Relaxed crystal structures

YSeCl (Pmmn), relaxed in r2SCAN:
{"group": "Pmmn", "origin": 2, "cell": {"a": 4.063, "b": 5.634, "c": 7.806}, "sites": [["Y", "2a", 0.25, 0.25, 0.1518], ["Se", "2b", 0.25, 0.75, 0.1085], ["Cl", "2b", 0.25, 0.75, 0.6268]]}

NaYSe2 (Pmmn), relaxed in r2SCAN:
{"group": "Pmmn", "origin": 2, "cell": {"a": 4.121, "b": 5.794, "c": 8.59}, "sites": [["Na", "2a", 0.25, 0.25, 0.6111], ["Y", "2a", 0.25, 0.25, 0.1362], ["Se", "2b", 0.25, 0.75, 0.1059], ["Se", "2b", 0.25, 0.75, 0.6448]]}
